Relaxed surfaces of WAl4 (Cm)

Miller indices refer to the conventional cell with roughly a = 5.2 Å, b = 17.7 Å, c = 5.2 Å, beta = 100.3°. A slab's termination, or an adsorbate's site, needn't be the most stable one. Unless it was free, the lattice is the bulk crystal's, which may come from another functional.

A (021) slab (24 Al and 6 W atoms), relaxed in r2SCAN with the first 14 atoms held:
30
Lattice="5.2422 0 0 -1.739 10.223 0 0 0 22.2779" pbc="T T F"
Al 1.501 5.257 9.71
W 2.615 7.64 9.765
Al 3.153 2.061 10.01
W 4.096 4.685 10.046
Al -1.5 10.03 10.041
Al 0.532 2.549 10.293
Al -0.074 7.23 10.473
Al 1.501 8.872 11.805
Al 2.978 6.301 12.075
Al 0.239 4.671 12.175
Al 1.836 1.035 12.329
Al 4.457 1.047 12.335
Al 2.86 3.643 12.264
W -1.146 8.865 12.469
Al 4.071 1.206 7.407
Al 0.952 7.025 7.747
Al 2.696 3.611 7.831
Al 3.655 6.159 7.826
Al -1.281 8.935 7.761
Al 0.109 3.583 7.943
W 1.437 1.231 8.067
Al 1.141 9.563 8.98
Al 0.307 7.025 13.686
W 1.753 4.851 14.233
W 3.109 2.29 14.401
Al 2.875 7.275 14.442
Al 0.122 10.13 14.571
Al 2.714 10.127 14.596
Al 0.513 2.439 14.719
Al 4.357 4.725 14.803

A (021) slab (24 Al and 6 W atoms), relaxed in r2SCAN with the first 15 atoms held:
30
Lattice="5.2422 0 0 -1.739 10.223 0 0 0 22.2779" pbc="T T F"
Al 4.071 1.206 6.157
Al 0.952 7.025 6.497
Al -1.281 8.935 6.511
Al 2.696 3.611 6.581
Al 3.655 6.159 6.576
Al 0.109 3.583 6.693
W 1.437 1.231 6.817
Al 1.141 9.563 7.73
Al 1.501 5.257 8.46
W 2.615 7.64 8.515
Al 3.153 2.061 8.76
W 4.096 4.685 8.796
Al -1.5 10.03 8.791
Al 0.532 2.549 9.043
Al -0.074 7.23 9.223
Al 1.49 8.885 10.628
Al 2.965 6.282 10.777
Al 2.781 3.646 10.862
Al 1.835 1.074 10.976
Al 4.449 1.214 11.012
Al 0.176 4.566 10.981
W -1.161 8.853 11.375
Al 0.319 6.988 12.462
W 1.781 4.826 12.951
W 3.105 2.361 13.08
Al 2.902 7.226 13.174
Al 2.684 10.199 13.239
Al 1.845 0.015 13.285
Al 0.509 2.477 13.478
Al 4.372 4.739 13.607

A (021) slab with O added as an adsorbate (24 Al, 1 O and 6 W atoms), relaxed in r2SCAN with the first 15 atoms held:
31
Lattice="5.2422 0 0 -1.739 10.223 0 0 0 22.2779" pbc="T T F"
Al 4.357 4.725 6.225
Al 0.513 2.439 6.309
Al 2.714 10.127 6.432
Al 0.122 10.13 6.457
W 3.109 2.29 6.627
Al 2.875 7.275 6.586
W 1.753 4.851 6.795
Al 0.307 7.025 7.342
W -1.146 8.865 8.559
Al 1.836 1.035 8.699
Al 4.457 1.047 8.693
Al 2.86 3.643 8.764
Al 0.239 4.671 8.853
Al 2.978 6.301 8.953
Al 1.501 8.872 9.223
Al -0.072 7.234 10.558
Al 0.522 2.494 10.691
Al -1.449 10.017 10.95
Al 3.132 2.044 11.039
W 4.092 4.655 10.968
Al 1.509 5.194 11.269
W 2.624 7.635 11.292
Al 1.199 9.598 12.004
W 1.447 1.2 12.959
Al 0.1 3.526 13.05
Al 2.685 3.619 13.231
Al 3.724 6.125 13.153
Al 1.23 6.989 13.31
Al -1.171 8.86 13.269
Al 4.074 1.174 13.661
O -0.366 7.294 14.033

A (021) slab with O added as an adsorbate (24 Al, 1 O and 6 W atoms), relaxed in r2SCAN with the first 15 atoms held:
31
Lattice="5.2422 0 0 -1.739 10.223 0 0 0 22.2779" pbc="T T F"
Al 4.071 1.206 6.157
Al 0.952 7.025 6.497
Al -1.281 8.935 6.511
Al 2.696 3.611 6.581
Al 3.655 6.159 6.576
Al 0.109 3.583 6.693
W 1.437 1.231 6.817
Al 1.141 9.563 7.73
Al 1.501 5.257 8.46
W 2.615 7.64 8.515
Al 3.153 2.061 8.76
W 4.096 4.685 8.796
Al -1.5 10.03 8.791
Al 0.532 2.549 9.043
Al -0.074 7.23 9.223
Al 1.528 8.869 10.604
Al 2.579 3.697 10.789
Al 2.985 6.317 10.827
Al 4.475 1.158 11.008
Al 1.863 1.091 11.102
Al -0.104 4.19 11.205
W -1.1 8.895 11.289
Al 0.186 6.854 12.243
W 3.26 2.468 13.007
W 1.811 4.903 12.965
Al 2.64 7.555 13.178
Al 4.716 0.092 13.336
Al 0.434 9.944 13.283
Al 0.669 2.518 13.528
Al -0.817 4.833 13.757
O 1.86 9.037 14.021

A (021) slab (24 Al and 6 W atoms), relaxed in r2SCAN with the first 15 atoms held:
30
Lattice="5.2422 0 0 -1.739 10.223 0 0 0 22.2779" pbc="T T F"
Al 4.357 4.725 6.225
Al 0.513 2.439 6.309
Al 2.714 10.127 6.432
Al 0.122 10.13 6.457
W 3.109 2.29 6.627
Al 2.875 7.275 6.586
W 1.753 4.851 6.795
Al 0.307 7.025 7.342
W -1.146 8.865 8.559
Al 1.836 1.035 8.699
Al 4.457 1.047 8.693
Al 2.86 3.643 8.764
Al 0.239 4.671 8.853
Al 2.978 6.301 8.953
Al 1.501 8.872 9.223
Al -0.07 7.217 10.518
Al 0.498 2.492 10.701
Al -1.488 10.028 10.923
Al 3.109 2.013 11.007
W 4.103 4.677 10.967
Al 1.527 5.162 11.243
W 2.616 7.599 11.322
Al 1.138 9.504 12.11
W 1.431 1.208 12.947
Al 0.113 3.575 13.063
Al 2.701 3.577 13.201
Al 3.614 6.104 13.244
Al 0.891 6.885 13.243
Al -1.325 8.94 13.237
Al 4.07 1.198 13.6
